Relaxed surfaces of MoWB2 (Pmc21)

Miller indices refer to the conventional cell with roughly a = 3.1 Å, b = 4.5 Å, c = 6.0 Å. A slab's termination, or an adsorbate's site, needn't be the most stable one. Unless it was free, the lattice is the bulk crystal's, which may come from another functional.

A (102) slab (16 B, 8 Mo and 8 W atoms), relaxed in r2SCAN with the first 16 atoms held:
32
Lattice="4.5144 0 0 0 8.5689 0 0 0 21.9493" pbc="T T F"
B 2.931 2.224 9.511
B 1.583 6.509 9.511
W 1.644 0.237 9.67
W 2.871 4.521 9.67
Mo 0.626 2.828 10.132
Mo 3.889 7.113 10.132
B 3.844 0.846 10.296
B 0.671 5.13 10.296
B 2.931 0.024 11.653
B 1.583 4.308 11.653
W 2.871 2.321 11.812
W 1.644 6.605 11.812
Mo 0.626 0.628 12.273
Mo 3.889 4.912 12.273
B 0.671 2.93 12.438
B 3.844 7.214 12.438
B 1.686 0.225 7.359
B 2.829 4.51 7.359
W 1.698 2.496 7.725
B 3.885 3.122 7.726
W 2.817 6.78 7.725
B 0.63 7.406 7.726
Mo 3.95 0.788 8.023
Mo 0.565 5.073 8.023
W 2.818 0.08 13.916
W 1.697 4.365 13.916
B 1.624 2.034 14.204
Mo 3.945 2.648 14.225
B 2.89 6.318 14.204
Mo 0.569 6.932 14.225
B 0.578 0.635 14.57
B 3.937 4.92 14.57

A (102) slab (16 B, 8 Mo and 8 W atoms), relaxed in r2SCAN with the first 16 atoms held:
32
Lattice="4.5144 0 0 0 8.5689 0 0 0 21.9493" pbc="T T F"
B 1.686 0.225 6.109
B 2.829 4.51 6.109
W 1.698 2.496 6.475
B 3.885 3.122 6.476
W 2.817 6.78 6.475
B 0.63 7.406 6.476
Mo 3.95 0.788 6.773
Mo 0.565 5.073 6.773
B 2.931 2.224 8.261
B 1.583 6.509 8.261
W 1.644 0.237 8.42
W 2.871 4.521 8.42
Mo 0.626 2.828 8.882
Mo 3.889 7.113 8.882
B 3.844 0.846 9.046
B 0.671 5.13 9.046
B 1.631 4.264 10.425
B 2.884 8.549 10.425
W 2.835 2.281 10.59
W 1.68 6.565 10.59
Mo 0.586 0.587 10.945
Mo 3.928 4.871 10.945
B 0.672 2.874 11.164
B 3.842 7.158 11.164
W 2.809 0.022 12.657
W 1.706 4.307 12.657
B 1.626 1.978 12.949
Mo 3.947 2.598 12.95
B 2.889 6.262 12.949
Mo 0.568 6.882 12.95
B 0.571 0.584 13.281
B 3.944 4.869 13.281

A (102) slab with H2O added as an adsorbate (32 B, 2 H, 16 Mo, 1 O and 16 W atoms), relaxed in r2SCAN with the first 32 atoms held:
67
Lattice="-9.0288 0 0 -4.5144 -8.5689 0 0 0 21.9493" pbc="T T F"
B -12.966 -7.934 6.13
B -8.451 -7.934 6.13
B -9.606 -3.649 6.13
B -5.092 -3.649 6.13
B -11.919 -6.535 6.495
B -7.405 -6.535 6.495
Mo -9.598 -5.921 6.474
Mo -5.084 -5.921 6.474
B -6.139 -2.25 6.495
B -1.624 -2.25 6.495
Mo -8.459 -1.636 6.474
Mo -3.945 -1.636 6.474
W -10.726 -8.489 6.784
W -6.211 -8.489 6.784
W -7.332 -4.204 6.784
W -2.818 -4.204 6.784
B -8.358 -5.639 8.261
B -3.844 -5.639 8.261
B -9.7 -1.355 8.261
B -5.185 -1.355 8.261
Mo -12.918 -7.941 8.426
Mo -8.403 -7.941 8.426
Mo -9.654 -3.657 8.426
Mo -5.14 -3.657 8.426
W -10.673 -6.248 8.887
W -6.158 -6.248 8.887
W -7.385 -1.964 8.887
W -2.871 -1.964 8.887
B -10.612 -8.545 9.046
B -6.098 -8.545 9.046
B -7.446 -4.261 9.046
B -2.931 -4.261 9.046
B -9.656 -7.677 10.435
B -5.139 -7.683 10.431
B -8.402 -3.396 10.43
B -3.887 -3.396 10.423
Mo -8.451 -5.697 10.594
Mo -3.938 -5.7 10.589
Mo -9.607 -1.418 10.595
Mo -5.095 -1.413 10.592
W -11.866 -8.273 10.97
W -7.352 -8.288 10.955
W -10.708 -4.024 10.963
W -6.19 -4.009 10.956
B -2.916 -2.016 11.147
B -10.621 -6.3 11.165
B -6.098 -6.3 11.165
B -7.431 -2.018 11.153
Mo -3.954 -3.422 12.648
Mo -9.588 -7.726 12.677
Mo -5.081 -7.742 12.664
Mo -8.463 -3.434 12.67
B -5.152 -5.395 12.883
W -11.832 -6.028 13.011
W -7.338 -6.025 12.951
B -9.65 -5.385 12.976
W -6.213 -1.737 12.954
W -1.705 -1.734 12.951
B -8.408 -1.114 13.001
B -3.894 -1.103 12.992
B -11.853 -8.315 13.298
B -7.338 -8.294 13.305
B -10.706 -3.991 13.287
B -6.203 -4.011 13.295
O -12.077 -5.869 15.291
H -3.851 -6.347 15.532
H -3.214 -4.937 15.486

A (102) slab with H2O added as an adsorbate (32 B, 2 H, 16 Mo, 1 O and 16 W atoms), relaxed in r2SCAN with the first 32 atoms held:
67
Lattice="-9.0288 0 0 -4.5144 -8.5689 0 0 0 21.9493" pbc="T T F"
B -11.857 -8.344 6.109
B -7.343 -8.344 6.109
B -10.715 -4.059 6.109
B -6.2 -4.059 6.109
W -11.845 -6.073 6.475
W -7.331 -6.073 6.475
B -9.658 -5.447 6.476
B -5.144 -5.447 6.476
W -6.212 -1.789 6.475
W -1.698 -1.789 6.475
B -8.399 -1.163 6.476
B -3.885 -1.163 6.476
Mo -9.593 -7.781 6.773
Mo -5.079 -7.781 6.773
Mo -8.464 -3.496 6.773
Mo -3.95 -3.496 6.773
B -10.612 -6.345 8.261
B -6.098 -6.345 8.261
B -7.446 -2.06 8.261
B -2.931 -2.06 8.261
W -11.9 -8.332 8.42
W -7.385 -8.332 8.42
W -10.673 -4.048 8.42
W -6.158 -4.048 8.42
Mo -8.403 -5.741 8.882
Mo -3.889 -5.741 8.882
Mo -9.654 -1.456 8.882
Mo -5.14 -1.456 8.882
B -9.7 -7.723 9.046
B -5.185 -7.723 9.046
B -8.358 -3.439 9.046
B -3.844 -3.439 9.046
B -7.398 -4.307 10.427
B -2.882 -4.303 10.425
B -6.144 -0.02 10.417
B -1.63 -0.02 10.424
W -10.709 -6.288 10.584
W -6.195 -6.289 10.59
W -7.352 -2.005 10.587
W -2.835 -2.003 10.591
Mo -12.956 -7.981 10.947
Mo -5.101 -3.701 10.947
Mo -8.444 -7.967 10.955
Mo -9.614 -3.714 10.958
B -8.358 -5.695 11.172
B -3.836 -5.695 11.171
B -9.695 -1.406 11.161
B -5.181 -1.41 11.154
W -10.731 -8.557 12.639
W -6.212 -8.545 12.657
W -7.323 -4.254 12.664
W -2.814 -4.241 12.652
B -11.927 -6.583 12.864
B -7.4 -6.589 12.943
Mo -5.09 -5.967 12.949
Mo -9.591 -5.962 13.005
B -6.14 -2.305 12.955
B -1.627 -2.296 12.964
Mo -8.458 -1.685 12.951
Mo -3.947 -1.686 12.95
B -12.966 -7.98 13.275
B -8.443 -7.996 13.268
B -9.597 -3.679 13.277
B -5.082 -3.698 13.284
O -9.827 -6.152 15.324
H -9.765 -7.1 15.504
H -10.734 -5.901 15.536

A (102) slab with NH3 added as an adsorbate (32 B, 3 H, 16 Mo, 1 N and 16 W atoms), relaxed in r2SCAN with the first 32 atoms held:
68
Lattice="-9.0288 0 0 -4.5144 -8.5689 0 0 0 21.9493" pbc="T T F"
B -12.966 -7.934 6.13
B -8.451 -7.934 6.13
B -9.606 -3.649 6.13
B -5.092 -3.649 6.13
B -11.919 -6.535 6.495
B -7.405 -6.535 6.495
Mo -9.598 -5.921 6.474
Mo -5.084 -5.921 6.474
B -6.139 -2.25 6.495
B -1.624 -2.25 6.495
Mo -8.459 -1.636 6.474
Mo -3.945 -1.636 6.474
W -10.726 -8.489 6.784
W -6.211 -8.489 6.784
W -7.332 -4.204 6.784
W -2.818 -4.204 6.784
B -8.358 -5.639 8.261
B -3.844 -5.639 8.261
B -9.7 -1.355 8.261
B -5.185 -1.355 8.261
Mo -12.918 -7.941 8.426
Mo -8.403 -7.941 8.426
Mo -9.654 -3.657 8.426
Mo -5.14 -3.657 8.426
W -10.673 -6.248 8.887
W -6.158 -6.248 8.887
W -7.385 -1.964 8.887
W -2.871 -1.964 8.887
B -10.612 -8.545 9.046
B -6.098 -8.545 9.046
B -7.446 -4.261 9.046
B -2.931 -4.261 9.046
B -9.657 -7.676 10.436
B -5.138 -7.683 10.432
B -8.403 -3.397 10.43
B -3.889 -3.396 10.425
Mo -8.452 -5.698 10.594
Mo -3.941 -5.7 10.581
Mo -9.605 -1.417 10.596
Mo -5.095 -1.412 10.59
W -11.866 -8.269 10.97
W -7.352 -8.288 10.955
W -10.709 -4.024 10.965
W -6.191 -4.009 10.956
B -2.92 -2.015 11.149
B -10.623 -6.298 11.169
B -6.098 -6.3 11.165
B -7.429 -2.019 11.151
Mo -9.587 -7.726 12.678
Mo -5.079 -7.741 12.666
Mo -8.463 -3.433 12.669
Mo -3.955 -3.424 12.651
W -7.339 -6.025 12.948
B -5.151 -5.396 12.882
W -1.7 -1.732 12.948
W -11.832 -6.022 13.026
B -9.65 -5.385 12.975
W -6.213 -1.738 12.951
B -8.408 -1.115 12.999
B -3.889 -1.104 12.977
B -11.849 -8.321 13.291
B -7.335 -8.293 13.305
B -10.703 -3.984 13.286
B -6.201 -4.012 13.297
N -12.053 -5.893 15.295
H -3.918 -5.474 15.53
H -12.007 -6.812 15.719
H -11.322 -5.312 15.689

A (102) slab with NH3 added as an adsorbate (32 B, 3 H, 16 Mo, 1 N and 16 W atoms), relaxed in r2SCAN with the first 32 atoms held:
68
Lattice="-9.0288 0 0 -4.5144 -8.5689 0 0 0 21.9493" pbc="T T F"
B -11.857 -8.344 6.109
B -7.343 -8.344 6.109
B -10.715 -4.059 6.109
B -6.2 -4.059 6.109
W -11.845 -6.073 6.475
W -7.331 -6.073 6.475
B -9.658 -5.447 6.476
B -5.144 -5.447 6.476
W -6.212 -1.789 6.475
W -1.698 -1.789 6.475
B -8.399 -1.163 6.476
B -3.885 -1.163 6.476
Mo -9.593 -7.781 6.773
Mo -5.079 -7.781 6.773
Mo -8.464 -3.496 6.773
Mo -3.95 -3.496 6.773
B -10.612 -6.345 8.261
B -6.098 -6.345 8.261
B -7.446 -2.06 8.261
B -2.931 -2.06 8.261
W -11.9 -8.332 8.42
W -7.385 -8.332 8.42
W -10.673 -4.048 8.42
W -6.158 -4.048 8.42
Mo -8.403 -5.741 8.882
Mo -3.889 -5.741 8.882
Mo -9.654 -1.456 8.882
Mo -5.14 -1.456 8.882
B -9.7 -7.723 9.046
B -5.185 -7.723 9.046
B -8.358 -3.439 9.046
B -3.844 -3.439 9.046
B -7.396 -4.303 10.425
B -2.885 -4.308 10.43
B -6.145 -0.019 10.425
B -1.631 -0.02 10.419
W -10.709 -6.289 10.59
W -6.198 -6.289 10.577
W -7.348 -2.003 10.592
W -2.838 -2.005 10.587
Mo -8.442 -7.981 10.947
Mo -9.616 -3.699 10.947
Mo -12.959 -7.965 10.958
Mo -5.099 -3.718 10.96
B -8.35 -5.694 11.171
B -3.843 -5.696 11.177
B -9.698 -1.41 11.155
B -5.179 -1.404 11.16
W -6.217 -8.554 12.641
W -10.727 -8.545 12.659
W -2.807 -4.253 12.666
W -7.329 -4.241 12.652
B -11.916 -6.589 12.946
B -7.413 -6.581 12.863
Mo -9.605 -5.967 12.949
Mo -8.459 -1.685 12.949
Mo -5.079 -5.965 13.021
B -6.142 -2.296 12.968
B -1.624 -2.303 12.951
Mo -3.943 -1.683 12.951
B -12.957 -8 13.269
B -8.451 -7.978 13.278
B -9.595 -3.696 13.285
B -5.079 -3.673 13.273
N -5.298 -6.099 15.313
H -6.228 -6.426 15.551
H -4.626 -6.752 15.698
H -5.158 -5.193 15.743
